Relaxed surfaces of Ga2Cd27Be6S35 (P1)

Miller indices refer to the conventional cell with roughly a = 10.6 Å, b = 10.6 Å, c = 14.4 Å, alpha = 84.0°, beta = 98.8°, gamma = 94.5°. A slab's termination, or an adsorbate's site, needn't be the most stable one. Unless it was free, the lattice is the bulk crystal's, which may come from another functional.

A (110) slab (12 Be, 54 Cd, 4 Ga and 70 S atoms), relaxed in r2SCAN with the first 58 atoms held:
140
Lattice="14.4354 0 0 -2.7195 15.3875 0 0 0 28.5724" pbc="T T F"
S 9.004 5.105 11.623
S -1.757 13.628 11.598
Be 11.233 15.239 11.566
S 5.103 6.211 11.795
Cd 3.336 8.004 11.752
S 9.252 14.43 11.887
Cd 10.054 0.74 12.028
S 1.113 6.773 12.009
Cd -0.359 8.819 12.034
Cd 6.239 1.515 12.358
Ga 3.548 3.009 12.565
S 11.659 8.06 12.639
Ga 10.102 9.732 12.56
S 5.163 14.967 12.675
S 3.919 0.561 12.882
S 0.132 1.298 12.91
S 8.013 8.88 12.94
Cd 12.998 3.207 13.046
Cd 6.124 10.667 13.08
Cd 2.396 11.458 13.451
S 10.507 2.679 13.613
Be 8.991 4.184 13.575
S 3.996 9.478 13.731
Cd -1.529 12.413 13.807
S 7.063 3.38 13.948
S 0.092 10.486 13.871
Cd 5.119 5.069 14.081
Cd 8.966 13.302 14.131
S 10.585 11.28 14.169
Cd 1.33 5.902 14.403
Be 5.121 14.081 14.626
S 6.613 12.538 14.721
S 2.898 3.969 14.825
S 13.441 4.971 14.829
Cd 11.69 6.766 14.88
S 3.197 13.267 15.05
S 9.417 5.663 15.075
Cd 7.835 7.645 15.206
Cd 1.271 14.946 15.186
Cd 0.242 0.509 15.258
Cd 10.545 1.322 15.74
S 5.456 6.987 15.742
Be 3.996 8.561 15.669
S -0.966 13.897 15.772
S 9.63 14.961 15.904
S 2.039 7.758 16.023
S 8.315 0.175 16.102
Cd 6.738 2.187 16.168
Cd 0.13 9.446 16.21
Cd 10.809 10.263 16.555
Be 2.878 3.072 16.731
S 4.361 1.518 16.785
S 12.362 8.288 16.78
S 8.464 9.382 16.922
Cd 6.69 11.195 16.895
S 0.93 2.235 17.037
Cd 13.543 3.98 17.139
S 4.475 10.003 17.154
S -2.033 12.663 7.429
S 2.091 11.564 7.514
S 8.325 5.226 7.56
S 4.822 5.59 7.733
Cd 0.391 13.202 7.671
S 8.291 13.47 7.813
Be 6.721 6.22 7.984
Cd 10.618 14.204 7.99
Cd 2.918 6.987 8.321
S 0.64 6.101 8.426
S 11.308 7.108 8.446
S 4.23 14.671 8.427
Cd 6.627 15.178 8.429
Cd -0.861 8.025 8.688
S 3.672 0.107 8.839
S 7.134 8.101 8.899
Cd 9.542 8.652 8.929
Be 5.661 0.699 9.002
Cd 8.311 3.738 9.447
Cd 5.482 9.865 9.407
Be 1.802 10.874 9.35
S 13.992 0.687 9.542
Cd 1.867 1.646 9.542
S 3.145 9.19 9.535
S 10.046 1.839 9.67
Cd 12.39 2.576 9.74
Cd -2.038 11.81 9.807
S -0.182 10.089 9.855
S 6.138 2.411 9.951
Cd 4.538 4.44 9.979
Cd 8.493 12.67 10.21
Be 0.637 5.384 10.38
S 10.122 10.656 10.434
S 2.076 3.849 10.514
Cd 4.339 13.526 10.682
Cd 11.133 6.204 10.809
S 6.2 11.761 10.774
S 13.122 4.608 10.881
S 2.212 12.227 11.032
Cd 0.682 14.227 11.149
Cd 7.397 7.007 11.282
Cd 2.918 12.009 17.256
Cd 9.613 4.926 17.486
S 11.229 2.937 17.716
S 0.492 11.337 17.788
Be -0.954 12.994 17.76
S 7.353 3.933 17.953
Cd 5.551 5.78 17.998
S 11.507 12.155 18.056
S 3.294 4.572 18.187
Cd 9.64 13.867 18.222
Cd 1.78 6.631 18.315
Cd 5.704 14.617 18.547
S 7.399 12.749 18.744
Be 12.484 7.637 18.791
S -0.667 5.868 18.868
Cd 4.315 0.092 19.034
S 10.364 6.939 19.043
S 3.42 13.714 19.051
Cd 0.701 0.924 19.327
S -0.569 14.282 19.311
Cd 8.148 8.465 19.358
Cd 4.577 9.024 19.67
Ga 11.183 1.792 19.771
Cd 7.161 2.35 19.859
S 12.761 0.224 19.959
S 6.187 7.115 19.964
Ga 0.824 10.225 19.986
Cd 11.071 10.587 20.016
S 2.168 8.319 20.059
Cd 3.358 3.195 20.247
S -1.366 9.099 20.21
S 9.159 0.948 20.283
Be 7.139 11.437 20.31
Cd -0.436 4.083 20.621
Cd 10.84 5.235 20.571
Cd 2.921 11.742 20.686
S 5.112 1.646 20.928
S 8.776 10.341 20.914
S 5.347 10.958 21.11
S 1.242 2.527 21.292
S 11.706 3.288 21.526

A (110) slab (12 Be, 54 Cd, 4 Ga and 70 S atoms), relaxed in r2SCAN with the first 55 atoms held:
140
Lattice="14.4354 0 0 -2.7195 15.3875 0 0 0 28.4823" pbc="T T F"
S 13.97 0.68 11.612
S 3.249 9.297 11.617
Be 1.766 10.851 11.563
Cd 8.297 3.587 11.727
S 10.072 1.774 11.754
S -0.182 10.015 11.869
S 6.083 2.395 11.986
Cd -2.004 11.76 11.972
Cd 4.478 4.421 12.116
Cd 8.465 12.648 12.326
Be 0.625 5.338 12.509
S 10.129 10.679 12.521
S 2.031 3.786 12.585
S 6.199 11.658 12.807
Cd 4.413 13.479 12.775
S 13.11 4.547 12.904
Cd 11.192 6.177 12.968
S 2.194 12.29 13.089
Cd 0.644 14.33 13.084
Cd 7.393 7.027 13.285
S -1.757 13.628 13.643
Be 11.233 15.239 13.611
S 9.004 5.105 13.669
S 5.103 6.211 13.84
Cd 3.336 8.004 13.797
S 9.252 14.43 13.932
Cd 10.054 0.74 14.073
S 1.113 6.773 14.054
Cd -0.359 8.819 14.079
Cd 6.239 1.515 14.403
Ga 3.548 3.009 14.61
Ga 10.102 9.732 14.605
S 11.659 8.06 14.684
S 5.163 14.967 14.72
S 3.919 0.561 14.927
S 0.132 1.298 14.955
S 8.013 8.88 14.985
Cd 12.998 3.207 15.091
Cd 6.124 10.667 15.125
Cd 2.396 11.458 15.496
Be 8.991 4.184 15.62
S 10.507 2.679 15.659
S 3.996 9.478 15.776
S 0.092 10.486 15.917
Cd -1.529 12.413 15.852
S 7.063 3.38 15.993
Cd 5.119 5.069 16.126
S 10.585 11.28 16.214
Cd 8.966 13.302 16.176
Cd 1.33 5.902 16.448
Be 5.121 14.081 16.671
S 6.613 12.538 16.766
S 2.898 3.969 16.87
S 13.441 4.971 16.875
Cd 11.69 6.766 16.925
Ga 1.227 10.439 7.018
S 13.328 0.516 7.395
S 7.018 7.212 7.493
S 2.672 8.43 7.538
Cd 5.08 8.551 7.505
S 9.602 1.22 7.674
S -0.949 9.19 7.708
Ga 11.718 1.791 7.935
Cd 11.722 10.744 8.284
Cd 7.762 2.747 8.374
S 9.272 10.412 8.353
S 5.594 1.664 8.469
S 1.792 2.654 8.47
S 5.949 11.083 8.728
Cd 4.052 3.595 8.779
Be 7.889 11.735 8.946
S 12.247 3.75 8.975
Cd 0.328 4.428 9.133
Be 6.705 6.517 9.326
Cd 10.532 5.524 9.417
Cd 4.09 12.558 9.389
S 8.177 4.882 9.544
S 1.824 11.601 9.569
S -2.064 12.814 9.613
Cd 10.644 14.66 9.551
Cd 0.314 13.52 9.712
Cd 2.84 7.476 9.829
S 4.757 5.699 9.88
S 8.351 13.472 9.918
Cd 9.453 0.034 9.987
Cd -0.798 8.354 10.008
Be 5.625 0.972 10.444
Cd 9.347 9.101 10.481
S 0.653 6.342 10.61
S 4.364 14.755 10.552
S 11.268 7.442 10.723
S 3.659 0.204 10.886
Cd 1.692 1.882 10.936
S 7.19 7.911 10.949
Cd 5.645 9.912 11.038
Cd 12.414 2.635 11.46
S 3.224 13.214 17.148
Cd 0.233 0.416 17.246
S 9.434 5.629 17.182
Cd 7.841 7.579 17.213
Cd 1.32 14.885 17.204
S 5.46 6.997 17.794
Be 4.002 8.636 17.773
Cd 10.594 1.422 17.895
S -0.937 13.86 17.853
S 9.647 14.951 17.948
S 2.038 7.776 18.035
S 8.311 0.234 18.076
Cd 0.212 9.534 18.326
Cd 6.782 2.272 18.351
Cd 10.922 10.398 18.624
Be 2.863 3.078 18.795
S 12.377 8.291 18.822
S 8.462 9.519 18.799
S 4.343 1.456 18.853
S 0.831 2.348 18.91
Cd 6.47 11.229 19.081
Cd 13.233 3.964 19.272
S 4.406 9.905 19.338
Cd 2.875 11.903 19.518
Cd 9.582 4.576 19.64
Cd 5.378 5.247 19.607
Be -0.955 12.813 19.827
S 11.206 2.715 19.909
Cd 1.634 6.144 19.881
Cd 9.532 13.348 19.873
S 0.478 11.326 19.962
S 7.276 3.845 20.243
Cd 5.606 14.296 20.175
S 11.569 12.048 20.313
S 3.233 4.348 20.405
Be 12.334 6.913 20.364
Cd 9.322 8.05 20.411
Cd 1.258 0.649 20.472
Cd 1.721 15.044 20.646
S -0.561 5.79 20.918
S 7.392 12.749 20.872
S 10.618 6.354 21.321
S 3.552 13.623 21.312
S -0.498 14.173 21.467

A (101) slab (12 Be, 54 Cd, 4 Ga and 70 S atoms), relaxed in r2SCAN with the first 64 atoms held:
140
Lattice="10.6669 0 0 2.3436 19.0208 0 0 0 30.0485" pbc="T T F"
Be 3.012 11.378 11.456
Cd 3.589 2.475 11.638
S 8.283 14.535 11.757
Cd 6.762 12.532 11.859
S 9.392 5.625 11.957
Cd 7.637 3.827 12.183
S 12.009 16.046 12.338
S 5.266 17.083 12.303
S 2.026 6.628 12.416
Cd 10.664 13.846 12.381
Be 0.678 4.943 12.589
Cd 3.679 15.119 12.705
S 6.048 8.088 12.814
Cd 4.429 6.173 13.065
S 9.381 18.198 13.118
Cd 7.552 16.442 13.19
S 9.695 9.555 13.449
S 3.039 10.582 13.444
Cd 8.391 7.36 13.542
S 10.309 0.257 13.602
Be 11.371 17.57 13.67
Cd 1.386 8.664 13.836
S 3.648 1.692 14.03
Cd 4.417 18.747 14.015
S 7.095 11.707 14.255
Cd 5.294 9.894 14.427
Cd 6.01 0.986 14.568
S 7.355 3.114 14.586
S 0.597 4.384 14.579
S 10.424 12.762 14.687
Be 9.074 11.095 14.806
Cd 9.799 2.425 14.962
S 3.726 14.234 15.087
Cd 2.191 12.201 15.202
S 4.735 5.272 15.405
Cd 2.772 3.633 15.503
S 7.415 15.595 15.634
S 11.351 16.771 15.664
S 8.044 6.286 15.775
Cd 6.009 13.407 15.771
Be 6.715 4.672 15.91
Cd 9.829 14.782 16.082
S 1.51 7.771 16.184
S 4.657 17.934 16.475
Cd 2.916 16.032 16.654
S 9.076 10.36 16.799
Cd 3.807 7.076 16.933
S 5.14 9.259 16.885
S 8.19 19.017 16.955
Ga 6.754 17.242 17.078
Cd 7.519 8.338 17.232
S 9.765 1.421 17.303
Ga 10.139 6.85 17.292
Cd 10.652 18.408 17.468
S 2.499 11.463 17.635
Cd 11.369 9.644 17.734
S 6.764 3.918 17.937
S 2.787 2.847 17.953
Cd 1.394 0.745 18.079
S 5.806 12.474 18.12
Be 4.46 10.801 18.19
Cd 5.135 2.048 18.394
S 9.788 13.973 18.47
Cd 8.263 11.949 18.59
S 2.304 2.324 6.836
S 6.023 12.723 7.488
S 5.971 3.744 7.611
S 9.93 4.849 7.694
Cd 1.401 0.575 8.061
S 9.239 13.423 8.118
Cd 4.393 1.983 8.174
S 2.082 14.601 8.299
S 3.221 6.003 8.407
Cd 8.246 3.362 8.543
Cd 1.482 4.163 8.567
Cd 4.706 11.1 8.562
Be 7.658 12.236 8.605
S 5.881 16.418 8.844
S 9.843 17.412 8.832
S 6.721 7.053 8.854
Cd 4.559 14.352 9.029
Ga 5.257 5.341 9.12
Ga 11.229 13.227 9.062
S 10.611 8.531 9.164
Cd 8.213 15.607 9.372
Cd 9.176 6.495 9.478
Cd 11.939 16.588 9.814
S 3.209 18.315 9.948
Cd 2.029 7.501 10.016
S 3.545 9.786 10.144
S 7.556 10.875 10.102
S 4.257 0.477 10.174
Be 5.296 17.745 10.306
Cd 5.947 8.763 10.441
S 8.256 1.934 10.565
Cd 9.093 18.903 10.672
S 11.62 11.987 10.89
Cd 9.84 9.974 10.966
S 1.309 3.417 11.096
Cd 10.585 1.327 11.34
S 5.266 4.441 11.287
S 4.313 13.06 11.282
Cd 9.063 3.31 18.831
S 10.912 5.034 18.805
Cd 12.135 13.324 19.102
S 2.814 15.443 19.074
S 3.564 6.026 19.243
S 6.699 16.544 19.214
Be 2.166 4.32 19.397
S 7.625 7.382 19.598
Cd 5.152 14.605 19.62
Cd 6 5.464 19.877
S 10.878 17.613 19.871
Cd 8.978 15.921 20.059
Cd 2.815 8.143 20.189
S 4.457 10.045 20.233
S 11.139 8.926 20.284
S 3.608 18.69 20.334
S 5.033 0.807 20.632
Be 2.252 17.106 20.559
Cd 9.918 6.472 20.693
Cd 6.83 9.384 20.658
Cd 7.447 0.636 20.841
Be 10.628 10.729 21.039
S 8.589 11.119 21.065
Cd 0.683 1.863 21.26
S 8.898 2.586 21.324
S 2.172 3.806 21.403
Cd 3.611 12.055 21.539
S 11.806 12.295 21.506
Cd 4.497 2.971 21.659
Cd 7.595 13.244 22.015
S 5.211 13.791 22.054
Be 8.159 4.365 22.229
S 6.15 4.702 22.244
Cd 11.278 14.938 22.399
S 2.514 16.321 22.4
Cd 5.496 17.131 22.417
S 8.875 15.232 22.51
S 9.397 5.717 22.894

A (01-1) slab (12 Be, 54 Cd, 4 Ga and 70 S atoms), relaxed in r2SCAN with the first 67 atoms held:
140
Lattice="10.6063 0 0 3.0313 18.5763 0 0 0 30.4334" pbc="T T F"
Be 9.746 1.791 11.411
S 10.496 6.439 11.436
S 8.445 0.093 11.617
Cd 10.524 13.808 11.566
Cd 8.119 7.221 11.75
S 8.992 11.766 11.97
S 7.425 17.172 12.013
Cd 5.991 0.617 12.119
S 6.411 5.42 12.193
Cd 6.641 12.828 12.306
Be 4.405 6.154 12.539
S 5.224 10.753 12.476
S 3.131 4.507 12.762
Cd 5.131 18.072 12.795
Cd 2.928 11.677 12.94
S 9.707 2.961 13.208
Cd 11.335 4.927 13.323
S 11.866 9.733 13.319
S 3.71 15.996 13.255
Ga 3.72 2.029 13.484
Cd 12.039 17.127 13.568
Ga 9.734 10.462 13.698
S 10.484 15.111 13.722
Cd 7.382 3.786 13.903
S 8.352 8.653 13.914
Cd 8.129 15.967 14.138
S 4.402 7.303 14.347
Cd 5.905 9.321 14.438
S 6.044 1.719 14.46
S 6.402 14.113 14.477
Be 4.407 14.788 14.882
S 2.123 0.831 14.982
Cd 2.118 8.053 15.112
S 3.139 13.063 15.062
Cd 10.4 1.714 15.322
S 11.225 6.083 15.598
S 9.698 11.712 15.614
Cd 11.361 13.715 15.631
S 11.737 18.413 15.733
Cd 8.943 7.118 15.912
S 7.356 5.18 16.026
Be 6.7 0.513 16.058
Cd 7.307 12.504 16.214
S 8.428 17.389 16.228
Cd 4.945 5.898 16.425
S 3.246 4.115 16.668
S 5.944 10.425 16.72
S 4.403 15.893 16.705
Cd 5.991 17.896 16.808
Cd 3.643 11.51 17.029
Be 1.387 4.849 17.201
S 2.091 9.508 17.182
S 10.641 3.173 17.415
Cd 12.746 16.796 17.433
Cd 10.38 10.352 17.707
S 6.604 1.689 17.845
Cd 8.201 3.645 17.831
S 11.273 14.759 17.927
S 8.63 8.535 17.99
Cd 8.97 15.839 18.161
S 7.445 13.842 18.315
Cd 4.26 2.616 18.362
Be 6.613 9.183 18.353
S 5.33 7.479 18.465
Cd 5.084 14.67 18.865
S 2.945 0.528 19.042
S 1.325 6.054 18.998
S 12.3 13.012 7.344
S 10.524 18.32 7.295
S 9.359 6.447 7.378
S 8.209 11.934 7.669
Cd 10.546 8.39 7.95
S 6.236 5.553 7.993
Cd 10.094 13.538 8.041
Cd 8.434 1.595 8.331
Cd 5.34 0.196 8.446
Be 7.631 6.937 8.364
S 2.251 4.22 8.5
S 4.166 10.993 8.468
S 6.725 17.016 8.498
Cd 6.028 12.581 8.599
Be 2.386 12.002 8.879
S 2.902 16.197 8.862
Cd 3.991 5.867 8.976
Cd 10.701 5.171 9.218
S 11.5 10.041 9.323
Cd 4.579 17.89 9.338
Cd 11.294 17.05 9.511
Cd 8.991 10.66 9.646
S 7.471 8.525 9.663
S 9.449 15.312 9.819
S 9.133 3.197 9.902
Cd 6.717 4.137 10.027
S 5.248 2.081 10.085
Cd 5.087 9.512 10.222
Be 7.441 15.992 10.188
S 6.107 14.338 10.406
Cd 2.871 3.01 10.666
S 3.795 7.426 10.918
S 2.154 12.855 10.873
Cd 3.631 14.933 10.885
S 1.115 1.132 10.992
Cd 1.458 8.383 11.162
Cd 2.938 8.036 19.073
S 3.35 12.854 19.141
Cd 0.66 1.568 19.291
S 12.779 18.136 19.544
Be 12.025 13.611 19.598
Cd 9.747 7.018 19.817
S 10.691 11.822 19.781
Cd 7.427 0.403 19.885
S 8.124 4.947 20.101
S 6.561 10.441 20.08
Cd 8.247 12.325 20.212
S 8.675 17.228 20.285
S 4.223 3.952 20.544
Cd 5.712 5.965 20.547
Be 6.676 17.872 20.747
S 5.406 16.082 20.928
Cd 4.36 11.455 21.058
Cd 1.958 4.989 21.307
S 3.001 9.315 21.302
Cd 11.183 9.867 21.321
Ga 8.854 3.264 21.366
S 12.012 14.592 21.443
Cd 9.703 15.337 21.527
S 11.012 2.853 21.569
Cd 7.201 8.768 21.823
Cd 2.725 16.705 21.774
Cd 4.975 2.116 21.977
S 9.583 8.185 22.043
S 7.488 1.736 22.138
Ga 6.013 14.283 22.165
S 8.122 13.645 22.421
Be 3.539 7.637 22.47
S 3.576 0.229 22.586
S 5.527 7.217 22.7
Cd 0.997 0.249 22.762
S 4.532 12.983 23
S 2.129 6.5 23.16

A (010) slab (6 Be, 27 Cd, 2 Ga and 35 S atoms), relaxed in r2SCAN with the first 26 atoms held:
70
Lattice="10.6063 0 0 2.1878 14.2687 0 0 0 24.7107" pbc="T T F"
Cd 10.503 1.172 10.404
S 2.193 0.148 10.55
Cd 11.236 11.677 10.78
S 1.371 6.782 11.095
Cd 9.715 7.939 11.179
S 2.945 10.752 11.185
S 10.713 3.52 11.358
Cd 8.33 4.38 11.454
Ga 6.703 0.605 11.72
S 11.022 14.059 11.823
Cd 7.276 11.1 11.966
S 9.652 10.279 12.153
Cd 5.939 7.568 12.322
S 6.666 2.724 12.582
Cd 4.275 3.718 12.623
S 8.242 6.546 12.745
S 7.508 13.51 12.928
Cd 2.874 0.089 12.978
Be 3.562 10.674 13.222
S 5.567 9.873 13.356
S 4.414 6.014 13.587
Cd 2.053 7.008 13.567
Cd 0.611 3.365 13.859
S 3.558 12.648 14.053
S 2.913 2.297 14.224
Cd 11.881 13.7 14.254
S 3.287 12.479 7.192
Cd 1.962 10.44 7.309
S 2.132 8.106 7.501
Be 12.206 13.45 7.792
S 10.267 1.137 7.871
S 0.74 4.731 8.146
Cd 10.492 7 8.115
Cd 9.243 3.3 8.219
S 10.745 12.094 8.268
S 8.922 8.742 8.828
Cd 8.413 12.622 8.924
S 7.693 4.967 9.024
Be 6.996 8.997 9.217
Cd 5.341 5.331 9.439
S 6.599 11.037 9.42
S 6.212 0.798 9.452
Cd 4.279 12.112 9.488
Cd 3.923 1.673 9.734
S 5.415 7.84 9.792
Cd 2.885 8.472 9.913
Be 1.278 4.823 10.142
S 3.394 4.044 10.2
S 2.293 9.424 14.398
Cd 10.349 10.156 14.709
S 10.86 5.661 14.767
Be 8.832 6.532 14.832
S 9.499 1.868 14.99
Cd 7.136 3.02 15.268
S 8.944 8.393 15.697
Cd 6.744 9.563 15.725
Cd 8.305 13.404 15.731
S 10.566 12.371 15.823
S 7.707 5.264 16.03
Cd 5.307 5.85 16.214
Cd 4.868 13.037 16.231
Be 3.734 2.261 16.348
S 5.639 1.482 16.407
Ga 2.943 8.206 16.371
Cd 0.495 1.544 16.68
Cd 1.913 5.836 16.66
S 6.794 11.774 16.882
S 5.033 8.262 17.07
S 3.643 4.18 17.189
S 2.537 0.903 17.563
